Relaxed structures from a DFT study of the C40 VSi2(0001) / 7 Cl atoms per nm² / C40 VSi2(0001) junction

They can include metastable forms and reference structures, such as a clean host or a free molecule. Learned potentials proposed many of the starting structures, and made any amorphous part.

The stack (Cl5Si80V40, net moment 0.4 μB), relaxed in r2SCAN under constraints:
125
Lattice="9.0595 0 0 -4.5298 7.8458 0 0 0 37" pbc="T T F"
Si 3.397 0.685 6.5
Si 7.927 0.685 6.5
V 1.132 1.961 6.5
V 5.662 1.961 6.5
Si -1.132 3.238 6.5
Si 3.397 3.238 6.5
Si 1.132 4.608 6.5
Si 5.662 4.608 6.5
V -1.132 5.884 6.5
V 3.397 5.884 6.5
Si -3.397 7.161 6.5
Si 1.132 7.161 6.5
V 2.265 0 8.609
V 6.795 0 8.609
Si -0.027 1.323 8.609
Si 4.503 1.323 8.609
Si 2.292 2.6 8.609
Si 6.822 2.6 8.609
V 0 3.923 8.609
V 4.53 3.923 8.609
Si -2.292 5.246 8.609
Si 2.238 5.246 8.609
Si 0.027 6.523 8.609
Si 4.557 6.523 8.609
V 4.53 0 10.721
Si 2.301 1.323 10.719
Si 6.827 1.327 10.712
Si -0.034 2.598 10.717
Si 4.495 2.597 10.714
V -2.266 3.923 10.721
V 2.264 3.924 10.723
Si 0.034 5.248 10.72
Si 4.565 5.248 10.721
Si -2.298 6.521 10.719
Si 2.23 6.52 10.719
V -4.529 7.845 10.72
Si 7.904 0.663 12.832
V 1.135 1.964 12.799
V 5.66 1.959 12.793
Si -1.12 3.25 12.848
Si 3.42 3.256 12.841
V -1.131 5.887 12.803
V 3.396 5.883 12.804
Si 3.388 0.678 12.86
Si 1.125 4.597 12.859
Si 5.663 4.604 12.862
Si -3.388 7.177 12.856
Si 1.137 7.167 12.856
Si -0.012 1.274 14.889
Si 4.554 1.312 14.95
Si 2.288 2.639 14.913
Si 6.766 2.619 14.918
Si 4.509 6.532 14.943
V 2.251 0.023 15.025
V 6.799 0.011 15.02
V 0.002 3.881 15.01
V 4.54 3.93 15.015
Si -2.218 5.241 14.967
Si 2.278 5.249 14.96
Si -0.031 6.525 14.954
Cl 2.158 0.222 17.424
Cl 6.941 0.25 17.441
Cl 0.002 3.056 17.378
Cl 4.552 4.049 17.428
Cl 0.153 5.938 17.958
V -0.014 4.165 19.74
V 2.222 0.267 19.873
V 6.828 0.291 19.856
Si 4.491 1.599 19.898
Si 2.284 2.854 19.909
Si 6.78 2.894 19.921
V 4.525 4.174 19.864
Si -2.346 5.519 19.934
Si 4.562 6.787 19.924
Si -0.063 6.954 19.884
Si -0.012 1.536 19.968
Si 2.358 5.446 19.967
Si 1.13 0.945 22.037
Si 5.656 0.946 21.998
Si 1.105 3.527 21.978
Si 5.648 3.514 22.012
Si 3.411 4.845 22.041
Si -1.133 4.866 21.973
V 1.108 6.156 21.966
Si -1.176 7.441 22.042
Si 3.383 7.435 22
V -1.144 2.23 22.056
V 3.384 2.221 22.062
V -3.41 6.149 22.087
V -0.019 0.265 24.14
V 4.515 0.273 24.14
Si 2.221 1.598 24.147
Si 6.747 1.592 24.137
Si 0.023 2.871 24.133
Si 4.551 2.866 24.142
V -2.274 4.194 24.132
V 2.248 4.188 24.134
Si -0.038 5.517 24.12
Si 2.269 6.786 24.119
Si 4.476 5.52 24.153
Si -2.242 6.785 24.153
V 2.252 0.268 26.248
V 6.781 0.268 26.248
Si 0.014 1.591 26.248
Si 4.543 1.591 26.248
Si 2.225 2.868 26.248
Si 6.754 2.868 26.248
V -0.013 4.191 26.248
V 4.517 4.191 26.248
Si -2.251 5.514 26.248
Si 2.279 5.514 26.248
Si -0.04 6.791 26.248
Si 4.49 6.791 26.248
Si 1.119 0.953 28.357
Si 5.649 0.953 28.357
V -1.146 2.23 28.357
V 3.384 2.23 28.357
Si 1.119 3.506 28.357
Si 5.649 3.506 28.357
Si -1.146 4.876 28.357
Si 3.384 4.876 28.357
V -3.411 6.153 28.357
V 1.119 6.153 28.357
Si -1.146 7.429 28.357
Si 3.384 7.429 28.357

One of the parted halves (Cl2Si40V20), relaxed in r2SCAN with the first 24 atoms held:
62
Lattice="9.0595 0 0 -4.5298 7.8458 0 0 0 37" pbc="T T F"
Si 3.397 0.685 6.5
Si 7.927 0.685 6.5
V 1.132 1.961 6.5
V 5.662 1.961 6.5
Si -1.132 3.238 6.5
Si 3.397 3.238 6.5
Si 1.132 4.608 6.5
Si 5.662 4.608 6.5
V -1.132 5.884 6.5
V 3.397 5.884 6.5
Si -3.397 7.161 6.5
Si 1.132 7.161 6.5
V 2.265 0 8.609
V 6.795 0 8.609
Si -0.027 1.323 8.609
Si 4.503 1.323 8.609
Si 2.292 2.6 8.609
Si 6.822 2.6 8.609
V 0 3.923 8.609
V 4.53 3.923 8.609
Si -2.292 5.246 8.609
Si 2.238 5.246 8.609
Si 0.027 6.523 8.609
Si 4.557 6.523 8.609
V 0.001 0 10.718
V 4.529 0 10.718
Si 2.299 1.322 10.719
Si 6.824 1.324 10.709
Si -0.034 2.601 10.719
Si 4.501 2.599 10.709
V -2.263 3.923 10.718
V 2.264 3.923 10.718
Si 0.035 5.245 10.719
Si 4.559 5.247 10.709
Si -2.299 6.524 10.719
Si 2.236 6.522 10.709
Si 7.928 0.695 12.817
V 1.133 1.961 12.799
V 5.662 1.961 12.797
Si 3.397 3.227 12.817
Si 5.663 4.619 12.817
V -1.132 5.884 12.798
V 3.398 5.884 12.796
Si 1.132 7.15 12.817
Si 3.385 0.666 12.873
Si -1.119 3.256 12.873
Si 1.121 4.589 12.873
Si -3.385 7.179 12.873
V 4.531 3.922 14.822
V 2.265 7.845 14.822
Si -0.001 1.294 14.925
Si 2.267 2.628 14.925
Si -2.265 5.216 14.924
Si 0.001 6.552 14.924
Si 4.603 1.342 14.992
Si 6.723 2.58 14.992
Si 2.339 5.263 14.992
Si 4.458 6.504 14.991
V 0.003 3.92 15.158
V -2.264 7.845 15.158
Cl 2.265 -0.001 17.362
Cl 0 3.923 17.362

One of the parted halves (Cl3Si40V20), relaxed in r2SCAN with the first 24 atoms held:
63
Lattice="9.0595 0 0 -4.5298 7.8458 0 0 0 37" pbc="T T F"
V 2.281 0.265 26.246
V 6.811 0.265 26.246
Si 0.043 1.588 26.246
Si 4.573 1.588 26.246
Si 2.254 2.865 26.246
Si 6.784 2.865 26.246
V 0.016 4.188 26.246
V 4.546 4.188 26.246
Si -2.222 5.511 26.246
Si 2.308 5.511 26.246
Si -0.011 6.788 26.246
Si 4.519 6.788 26.246
Si 1.149 0.95 28.355
Si 5.678 0.95 28.355
V -1.116 2.226 28.355
V 3.414 2.226 28.355
Si 1.149 3.503 28.355
Si 5.679 3.503 28.355
Si -1.116 4.873 28.355
Si 3.414 4.873 28.355
V -3.381 6.149 28.355
V 1.149 6.149 28.355
Si -1.116 7.426 28.355
Si 3.414 7.426 28.355
Cl 6.811 0.263 17.516
Cl 0.016 4.189 17.521
Cl 4.547 4.188 17.537
V 6.811 0.264 19.722
V 0.017 4.189 19.728
V 4.547 4.188 19.753
Si 0.007 1.569 19.934
Si 4.482 1.561 19.906
Si 2.302 2.837 19.902
Si 6.838 2.876 19.921
Si -2.269 5.539 19.902
Si 2.255 5.498 19.921
Si 0.023 6.807 19.934
Si 4.609 6.815 19.906
V 2.28 0.265 20.024
Si 5.696 0.937 22
Si 1.148 0.957 22.037
Si 1.136 3.527 22.003
Si 5.661 3.514 22.005
Si -1.104 4.849 22.004
Si 3.431 4.862 22.006
Si -1.116 7.419 22.037
Si 3.396 7.438 22
V -1.123 2.232 22.061
V 3.413 2.227 22.063
V -3.381 6.149 22.063
V 1.156 6.144 22.061
V 0.016 0.264 24.137
V 4.547 0.266 24.137
Si 2.252 1.592 24.148
Si 6.777 1.592 24.141
Si 0.049 2.863 24.142
Si 4.58 2.863 24.143
V -2.25 4.186 24.136
V 2.283 4.189 24.136
Si -0.016 5.513 24.142
Si 4.512 5.513 24.143
Si -2.22 6.783 24.148
Si 2.315 6.784 24.141

One of the parted halves (ClSi40V20), relaxed in r2SCAN with the first 24 atoms held:
61
Lattice="9.0595 0 0 -4.5298 7.8458 0 0 0 37" pbc="T T F"
Si 3.397 0.685 6.5
Si 7.927 0.685 6.5
V 1.132 1.961 6.5
V 5.662 1.961 6.5
Si -1.132 3.238 6.5
Si 3.397 3.238 6.5
Si 1.132 4.608 6.5
Si 5.662 4.608 6.5
V -1.132 5.884 6.5
V 3.397 5.884 6.5
Si -3.397 7.161 6.5
Si 1.132 7.161 6.5
V 2.265 0 8.609
V 6.795 0 8.609
Si -0.027 1.323 8.609
Si 4.503 1.323 8.609
Si 2.292 2.6 8.609
Si 6.822 2.6 8.609
V 0 3.923 8.609
V 4.53 3.923 8.609
Si -2.292 5.246 8.609
Si 2.238 5.246 8.609
Si 0.027 6.523 8.609
Si 4.557 6.523 8.609
V -0.001 0.002 10.716
Si 2.293 1.32 10.715
Si 6.824 1.319 10.713
Si -0.035 2.605 10.724
Si 4.502 2.603 10.71
V -2.262 3.918 10.721
V 2.262 3.926 10.721
Si 0.034 5.238 10.724
Si 4.557 5.241 10.709
Si -2.294 6.525 10.715
Si 2.234 6.525 10.713
V -0.001 7.842 10.716
Si 3.408 0.688 12.835
Si 7.922 0.695 12.832
V 1.134 1.946 12.8
V 5.67 1.972 12.796
Si 3.389 3.232 12.823
Si 5.669 4.608 12.821
V -1.137 5.893 12.799
V 3.387 5.867 12.795
Si 1.134 7.142 12.831
Si -3.411 7.152 12.834
Si -1.114 3.247 12.891
Si 1.113 4.592 12.891
V 4.534 3.915 14.824
V -2.267 7.842 14.848
V 2.263 7.836 14.848
Si 0.04 1.247 14.956
Si 4.574 1.323 15.011
Si 2.296 2.568 14.963
Si 6.723 2.575 14.988
Si 2.345 5.249 14.987
Si -2.298 5.272 14.962
Si 4.485 6.513 15.01
Si -0.048 6.596 14.954
V 0.003 3.913 15.15
Cl -0.003 3.925 17.363

One of the parted halves (Cl4Si40V20), relaxed in r2SCAN with the first 24 atoms held:
64
Lattice="9.0595 0 0 -4.5298 7.8458 0 0 0 37" pbc="T T F"
V 2.281 0.265 26.246
V 6.811 0.265 26.246
Si 0.043 1.588 26.246
Si 4.573 1.588 26.246
Si 2.254 2.865 26.246
Si 6.784 2.865 26.246
V 0.016 4.188 26.246
V 4.546 4.188 26.246
Si -2.222 5.511 26.246
Si 2.308 5.511 26.246
Si -0.011 6.788 26.246
Si 4.519 6.788 26.246
Si 1.149 0.95 28.355
Si 5.678 0.95 28.355
V -1.116 2.226 28.355
V 3.414 2.226 28.355
Si 1.149 3.503 28.355
Si 5.679 3.503 28.355
Si -1.116 4.873 28.355
Si 3.414 4.873 28.355
V -3.381 6.149 28.355
V 1.149 6.149 28.355
Si -1.116 7.426 28.355
Si 3.414 7.426 28.355
Cl 2.281 0.263 17.546
Cl 6.811 0.262 17.545
Cl 0.016 4.188 17.546
Cl 4.546 4.187 17.545
V 2.281 0.264 19.755
V 6.812 0.263 19.755
V 0.015 4.188 19.755
V 4.547 4.187 19.755
Si -0.009 1.58 19.93
Si 4.521 1.58 19.93
Si 2.306 2.871 19.931
Si 6.836 2.871 19.93
Si -2.274 5.503 19.93
Si 2.256 5.503 19.93
Si 0.041 6.794 19.93
Si 4.571 6.793 19.93
Si 1.164 0.933 22.012
Si 5.694 0.932 22.012
Si 1.133 3.52 22.012
Si 5.663 3.52 22.012
Si -1.101 4.856 22.012
Si 3.429 4.856 22.012
Si -1.132 7.442 22.012
Si 3.398 7.442 22.012
V -1.116 2.226 22.062
V 3.414 2.226 22.062
V -3.381 6.149 22.062
V 1.149 6.149 22.062
V 0.016 0.265 24.136
V 4.546 0.265 24.137
Si 2.248 1.594 24.145
Si 6.778 1.594 24.145
Si 0.049 2.859 24.145
Si 4.579 2.859 24.145
V -2.249 4.188 24.137
V 2.281 4.188 24.136
Si -0.017 5.517 24.145
Si 4.513 5.517 24.145
Si -2.216 6.782 24.145
Si 2.314 6.782 24.145

One of the parted halves (Cl4Si40V20), relaxed in r2SCAN with the first 24 atoms held:
64
Lattice="9.0595 0 0 -4.5298 7.8458 0 0 0 37" pbc="T T F"
Si 3.397 0.685 6.5
Si 7.927 0.685 6.5
V 1.132 1.961 6.5
V 5.662 1.961 6.5
Si -1.132 3.238 6.5
Si 3.397 3.238 6.5
Si 1.132 4.608 6.5
Si 5.662 4.608 6.5
V -1.132 5.884 6.5
V 3.397 5.884 6.5
Si -3.397 7.161 6.5
Si 1.132 7.161 6.5
V 2.265 0 8.609
V 6.795 0 8.609
Si -0.027 1.323 8.609
Si 4.503 1.323 8.609
Si 2.292 2.6 8.609
Si 6.822 2.6 8.609
V 0 3.923 8.609
V 4.53 3.923 8.609
Si -2.292 5.246 8.609
Si 2.238 5.246 8.609
Si 0.027 6.523 8.609
Si 4.557 6.523 8.609
V 0.001 0 10.718
V 4.53 0 10.719
Si 2.299 1.329 10.71
Si 6.828 1.329 10.711
Si -0.032 2.594 10.71
Si 4.497 2.594 10.71
V -2.265 3.923 10.718
V 2.265 3.923 10.719
Si 0.034 5.252 10.71
Si 4.563 5.252 10.71
Si -2.297 6.517 10.71
Si 2.233 6.517 10.71
Si 3.383 0.669 12.844
Si 7.913 0.669 12.844
V 1.134 1.962 12.793
V 5.663 1.963 12.793
Si -1.116 3.255 12.844
Si 3.414 3.256 12.844
Si 1.118 4.591 12.843
Si 5.648 4.592 12.843
V -1.131 5.885 12.794
V 3.399 5.885 12.794
Si -3.38 7.179 12.842
Si 1.15 7.179 12.843
Si 0.027 1.317 14.927
Si 4.559 1.318 14.927
Si 2.24 2.606 14.927
Si 6.769 2.606 14.927
Si -2.239 5.238 14.924
Si 2.29 5.237 14.925
Si -0.023 6.532 14.925
Si 4.508 6.532 14.924
V 2.266 0.001 15.1
V 6.796 0 15.1
V 0.002 3.923 15.1
V 4.532 3.925 15.1
Cl -0.001 3.926 17.31
Cl 4.53 3.929 17.31
Cl -2.26 7.843 17.31
Cl 2.268 7.84 17.31

One of the parted halves (ClSi40V20), relaxed in r2SCAN with the first 24 atoms held:
61
Lattice="9.0595 0 0 -4.5298 7.8458 0 0 0 37" pbc="T T F"
V 2.281 0.265 26.246
V 6.811 0.265 26.246
Si 0.043 1.588 26.246
Si 4.573 1.588 26.246
Si 2.254 2.865 26.246
Si 6.784 2.865 26.246
V 0.016 4.188 26.246
V 4.546 4.188 26.246
Si -2.222 5.511 26.246
Si 2.308 5.511 26.246
Si -0.011 6.788 26.246
Si 4.519 6.788 26.246
Si 1.149 0.95 28.355
Si 5.678 0.95 28.355
V -1.116 2.226 28.355
V 3.414 2.226 28.355
Si 1.149 3.503 28.355
Si 5.679 3.503 28.355
Si -1.116 4.873 28.355
Si 3.414 4.873 28.355
V -3.381 6.149 28.355
V 1.149 6.149 28.355
Si -1.116 7.426 28.355
Si 3.414 7.426 28.355
Cl 0.014 4.184 17.491
V 0.018 4.191 19.703
Si 4.501 1.591 19.845
Si 4.589 6.782 19.845
Si -0.03 1.51 19.899
Si 6.778 2.833 19.892
Si 2.358 2.852 19.868
Si -2.325 5.526 19.868
Si 2.312 5.537 19.892
Si 0.057 6.861 19.899
V 2.279 0.265 20.007
V 6.809 0.263 20.007
V 4.546 4.187 20.031
Si 1.151 0.965 22.023
Si 5.665 0.956 22.021
Si 1.129 3.516 21.964
Si 5.686 3.5 22.034
Si -1.097 4.86 21.964
Si 3.405 4.876 22.033
Si -1.121 7.412 22.023
Si 3.425 7.421 22.021
V -1.12 2.215 22.055
V 3.404 2.241 22.06
V -3.373 6.135 22.06
V 1.151 6.161 22.055
V 0.016 0.268 24.139
V 4.546 0.261 24.138
Si 2.25 1.585 24.142
Si 6.781 1.585 24.14
Si 0.05 2.871 24.131
Si 4.573 2.869 24.146
V -2.246 4.192 24.134
V 2.278 4.184 24.134
Si -0.018 5.504 24.131
Si 4.518 5.507 24.146
Si -2.219 6.791 24.142
Si 2.309 6.79 24.14

One of the parted halves (Cl2Si40V20), relaxed in r2SCAN with the first 24 atoms held:
62
Lattice="9.0595 0 0 -4.5298 7.8458 0 0 0 37" pbc="T T F"
Si 3.397 0.685 6.5
Si 7.927 0.685 6.5
V 1.132 1.961 6.5
V 5.662 1.961 6.5
Si -1.132 3.238 6.5
Si 3.397 3.238 6.5
Si 1.132 4.608 6.5
Si 5.662 4.608 6.5
V -1.132 5.884 6.5
V 3.397 5.884 6.5
Si -3.397 7.161 6.5
Si 1.132 7.161 6.5
V 2.265 0 8.609
V 6.795 0 8.609
Si -0.027 1.323 8.609
Si 4.503 1.323 8.609
Si 2.292 2.6 8.609
Si 6.822 2.6 8.609
V 0 3.923 8.609
V 4.53 3.923 8.609
Si -2.292 5.246 8.609
Si 2.238 5.246 8.609
Si 0.027 6.523 8.609
Si 4.557 6.523 8.609
V 0 0 10.718
V 4.531 0.001 10.718
Si 2.295 1.324 10.709
Si 6.83 1.322 10.719
Si -0.028 2.599 10.709
Si 4.496 2.601 10.719
V -2.265 3.923 10.718
V 2.267 3.923 10.718
Si 0.03 5.247 10.708
Si 4.565 5.245 10.719
Si -2.293 6.522 10.708
Si 2.232 6.524 10.719
Si 3.401 0.698 12.819
V 1.134 1.963 12.796
V 5.664 1.963 12.798
Si -1.132 3.228 12.818
Si 1.133 4.619 12.817
V -1.131 5.886 12.796
V 3.399 5.886 12.799
Si -3.394 7.153 12.816
Si 7.917 0.667 12.872
Si 3.411 3.259 12.873
Si 5.651 4.591 12.873
Si 1.147 7.18 12.873
V 2.269 0.003 14.823
V -0.001 3.923 14.822
Si 4.536 1.299 14.926
Si 6.794 2.626 14.926
Si 2.262 5.213 14.923
Si 4.537 6.558 14.922
Si 0.075 1.343 14.992
Si 2.192 2.583 14.992
Si -2.191 5.266 14.991
Si -0.072 6.506 14.992
V 4.528 3.93 15.157
V 2.268 7.845 15.157
Cl 4.526 3.939 17.361
Cl 2.275 7.834 17.361

One of the parted halves (Cl3Si40V20), relaxed in r2SCAN with the first 24 atoms held:
63
Lattice="9.0595 0 0 -4.5298 7.8458 0 0 0 37" pbc="T T F"
V 2.281 0.265 26.246
V 6.811 0.265 26.246
Si 0.043 1.588 26.246
Si 4.573 1.588 26.246
Si 2.254 2.865 26.246
Si 6.784 2.865 26.246
V 0.016 4.188 26.246
V 4.546 4.188 26.246
Si -2.222 5.511 26.246
Si 2.308 5.511 26.246
Si -0.011 6.788 26.246
Si 4.519 6.788 26.246
Si 1.149 0.95 28.355
Si 5.678 0.95 28.355
V -1.116 2.226 28.355
V 3.414 2.226 28.355
Si 1.149 3.503 28.355
Si 5.679 3.503 28.355
Si -1.116 4.873 28.355
Si 3.414 4.873 28.355
V -3.381 6.149 28.355
V 1.149 6.149 28.355
Si -1.116 7.426 28.355
Si 3.414 7.426 28.355
Cl 2.281 0.265 17.537
Cl 6.812 0.264 17.521
Cl 0.017 4.19 17.517
V 6.812 0.262 19.728
V 0.017 4.187 19.723
V 2.281 0.263 19.753
Si -0.01 1.576 19.921
Si 4.526 1.614 19.903
Si 2.345 2.89 19.907
Si 6.821 2.882 19.934
Si -2.311 5.483 19.906
Si 2.274 5.49 19.934
Si 0.043 6.799 19.921
Si 4.567 6.758 19.902
V 4.547 4.185 20.024
Si 1.166 0.938 22.006
Si 5.692 0.924 22.004
Si 1.132 3.514 22
Si 5.68 3.495 22.037
Si -1.098 4.859 22
Si 3.414 4.878 22.037
Si -1.133 7.436 22.006
Si 3.402 7.448 22.003
V -1.108 2.22 22.061
V 3.415 2.225 22.063
V -3.381 6.148 22.063
V 1.143 6.153 22.061
V 0.018 0.266 24.136
V 4.545 0.263 24.136
Si 2.248 1.59 24.143
Si 6.779 1.589 24.142
Si 0.051 2.86 24.141
Si 4.576 2.86 24.148
V -2.248 4.189 24.137
V 2.281 4.186 24.137
Si -0.017 5.514 24.141
Si 4.517 5.515 24.148
Si -2.214 6.785 24.143
Si 2.314 6.786 24.142

One of the parted halves (ClSi40V20), relaxed in r2SCAN with the first 24 atoms held:
61
Lattice="9.0595 0 0 -4.5298 7.8458 0 0 0 37" pbc="T T F"
Si 3.397 0.685 6.5
Si 7.927 0.685 6.5
V 1.132 1.961 6.5
V 5.662 1.961 6.5
Si -1.132 3.238 6.5
Si 3.397 3.238 6.5
Si 1.132 4.608 6.5
Si 5.662 4.608 6.5
V -1.132 5.884 6.5
V 3.397 5.884 6.5
Si -3.397 7.161 6.5
Si 1.132 7.161 6.5
V 2.265 0 8.609
V 6.795 0 8.609
Si -0.027 1.323 8.609
Si 4.503 1.323 8.609
Si 2.292 2.6 8.609
Si 6.822 2.6 8.609
V 0 3.923 8.609
V 4.53 3.923 8.609
Si -2.292 5.246 8.609
Si 2.238 5.246 8.609
Si 0.027 6.523 8.609
Si 4.557 6.523 8.609
V -0.002 0.004 10.721
Si 2.293 1.319 10.709
Si 6.829 1.316 10.724
Si -0.03 2.603 10.713
Si 4.501 2.602 10.715
V 2.265 3.926 10.716
V 6.795 3.919 10.716
Si 0.03 5.242 10.713
Si 4.559 5.243 10.715
Si -2.292 6.526 10.709
Si 2.231 6.529 10.724
V 0.003 7.842 10.721
Si 3.406 0.688 12.822
V 1.124 1.947 12.795
V 5.66 1.973 12.799
Si -1.129 3.223 12.831
Si 3.385 3.233 12.834
Si 1.129 4.622 12.831
Si 5.675 4.614 12.834
V -1.123 5.898 12.795
V 3.4 5.873 12.8
Si -3.404 7.158 12.822
Si 7.908 0.672 12.891
Si 1.152 7.173 12.891
V 0.001 3.92 14.847
V 4.53 3.923 14.848
V -2.262 7.844 14.824
Si 0.079 1.334 14.987
Si 4.5 1.353 14.963
Si 2.222 2.594 15.01
Si 6.751 2.672 14.955
Si -2.219 5.249 15.01
Si 2.308 5.167 14.955
Si -0.075 6.506 14.987
Si 4.564 6.494 14.962
V 2.266 7.844 15.151
Cl 2.266 7.844 17.364

One of the parted halves (Cl4Si40V20), relaxed in r2SCAN with the first 24 atoms held:
64
Lattice="9.0595 0 0 -4.5298 7.8458 0 0 0 37" pbc="T T F"
V 2.281 0.265 26.246
V 6.811 0.265 26.246
Si 0.043 1.588 26.246
Si 4.573 1.588 26.246
Si 2.254 2.865 26.246
Si 6.784 2.865 26.246
V 0.016 4.188 26.246
V 4.546 4.188 26.246
Si -2.222 5.511 26.246
Si 2.308 5.511 26.246
Si -0.011 6.788 26.246
Si 4.519 6.788 26.246
Si 1.149 0.95 28.355
Si 5.678 0.95 28.355
V -1.116 2.226 28.355
V 3.414 2.226 28.355
Si 1.149 3.503 28.355
Si 5.679 3.503 28.355
Si -1.116 4.873 28.355
Si 3.414 4.873 28.355
V -3.381 6.149 28.355
V 1.149 6.149 28.355
Si -1.116 7.426 28.355
Si 3.414 7.426 28.355
Cl 2.282 0.265 17.546
Cl 6.812 0.264 17.545
Cl 0.014 4.186 17.546
Cl 4.545 4.184 17.545
V 2.281 0.264 19.755
V 6.811 0.263 19.755
V 0.015 4.187 19.756
V 4.546 4.186 19.755
Si -0.009 1.579 19.93
Si 4.522 1.578 19.931
Si 2.305 2.872 19.931
Si 6.835 2.871 19.93
Si -2.275 5.503 19.929
Si 2.255 5.502 19.929
Si 0.041 6.793 19.93
Si 4.572 6.792 19.929
Si 1.164 0.933 22.012
Si 5.695 0.932 22.013
Si 1.133 3.52 22.013
Si 5.663 3.519 22.012
Si -1.101 4.855 22.012
Si 3.429 4.855 22.012
Si -1.132 7.442 22.012
Si 3.398 7.442 22.012
V -1.116 2.226 22.062
V 3.414 2.226 22.062
V -3.381 6.149 22.062
V 1.149 6.148 22.062
V 0.016 0.265 24.137
V 4.546 0.265 24.137
Si 2.248 1.594 24.145
Si 6.777 1.594 24.145
Si 0.049 2.859 24.145
Si 4.579 2.859 24.145
V -2.249 4.188 24.137
V 2.281 4.188 24.136
Si -0.017 5.517 24.145
Si 4.513 5.517 24.145
Si -2.216 6.782 24.145
Si 2.314 6.782 24.145

One of the parted halves (Cl4Si40V20), relaxed in r2SCAN with the first 24 atoms held:
64
Lattice="9.0595 0 0 -4.5298 7.8458 0 0 0 37" pbc="T T F"
Si 3.397 0.685 6.5
Si 7.927 0.685 6.5
V 1.132 1.961 6.5
V 5.662 1.961 6.5
Si -1.132 3.238 6.5
Si 3.397 3.238 6.5
Si 1.132 4.608 6.5
Si 5.662 4.608 6.5
V -1.132 5.884 6.5
V 3.397 5.884 6.5
Si -3.397 7.161 6.5
Si 1.132 7.161 6.5
V 2.265 0 8.609
V 6.795 0 8.609
Si -0.027 1.323 8.609
Si 4.503 1.323 8.609
Si 2.292 2.6 8.609
Si 6.822 2.6 8.609
V 0 3.923 8.609
V 4.53 3.923 8.609
Si -2.292 5.246 8.609
Si 2.238 5.246 8.609
Si 0.027 6.523 8.609
Si 4.557 6.523 8.609
V 0.001 0 10.718
V 4.53 0 10.719
Si 2.299 1.329 10.71
Si 6.828 1.329 10.711
Si -0.033 2.594 10.71
Si 4.497 2.594 10.71
V -2.265 3.923 10.718
V 2.265 3.923 10.719
Si 0.034 5.252 10.71
Si 4.563 5.252 10.71
Si -2.297 6.517 10.71
Si 2.232 6.517 10.71
Si 3.383 0.669 12.844
Si 7.913 0.669 12.844
V 1.134 1.962 12.793
V 5.663 1.962 12.793
Si -1.116 3.255 12.844
Si 3.414 3.256 12.843
Si 1.117 4.591 12.843
Si 5.647 4.592 12.843
V -1.131 5.885 12.793
V 3.398 5.885 12.794
Si -3.38 7.179 12.842
Si 1.149 7.179 12.843
Si 0.027 1.317 14.926
Si 4.559 1.318 14.927
Si 2.241 2.606 14.927
Si 6.769 2.606 14.927
Si -2.238 5.238 14.924
Si 2.29 5.237 14.925
Si -0.024 6.531 14.925
Si 4.508 6.532 14.924
V 2.266 0 15.1
V 6.796 0 15.1
V 0.002 3.922 15.1
V 4.532 3.925 15.1
Cl -0.001 3.925 17.31
Cl 4.53 3.93 17.31
Cl -2.262 7.844 17.31
Cl 2.269 7.84 17.31

One of the parted halves (ClSi40V20), relaxed in r2SCAN with the first 24 atoms held:
61
Lattice="9.0595 0 0 -4.5298 7.8458 0 0 0 37" pbc="T T F"
V 2.281 0.265 26.246
V 6.811 0.265 26.246
Si 0.043 1.588 26.246
Si 4.573 1.588 26.246
Si 2.254 2.865 26.246
Si 6.784 2.865 26.246
V 0.016 4.188 26.246
V 4.546 4.188 26.246
Si -2.222 5.511 26.246
Si 2.308 5.511 26.246
Si -0.011 6.788 26.246
Si 4.519 6.788 26.246
Si 1.149 0.95 28.355
Si 5.678 0.95 28.355
V -1.116 2.226 28.355
V 3.414 2.226 28.355
Si 1.149 3.503 28.355
Si 5.679 3.503 28.355
Si -1.116 4.873 28.355
Si 3.414 4.873 28.355
V -3.381 6.149 28.355
V 1.149 6.149 28.355
Si -1.116 7.426 28.355
Si 3.414 7.426 28.355
Cl 2.278 0.265 17.491
V 2.279 0.266 19.703
Si 6.851 2.86 19.845
Si 2.234 5.514 19.845
Si -0.06 1.608 19.868
Si 4.579 1.61 19.891
Si 2.313 2.94 19.899
Si -2.304 5.435 19.899
Si 0.094 6.78 19.867
Si 4.515 6.752 19.893
V 6.814 0.265 20.031
V 0.009 4.193 20.007
V 4.536 4.179 20.007
Si 1.166 0.939 21.964
Si 5.67 0.954 22.033
Si 1.141 3.492 22.023
Si 5.689 3.499 22.02
Si -1.117 4.89 22.023
Si 3.399 4.88 22.021
Si -1.137 7.441 21.963
Si 3.421 7.424 22.033
V -1.109 2.215 22.059
V 3.414 2.24 22.053
V -3.386 6.14 22.057
V 1.138 6.167 22.059
V 0.019 0.269 24.134
V 4.543 0.261 24.133
Si 2.246 1.582 24.13
Si 6.782 1.584 24.146
Si 0.045 2.868 24.142
Si 4.574 2.867 24.139
V -2.25 4.191 24.139
V 2.28 4.184 24.138
Si -0.015 5.507 24.142
Si 4.516 5.508 24.14
Si -2.215 6.795 24.131
Si 2.308 6.792 24.146
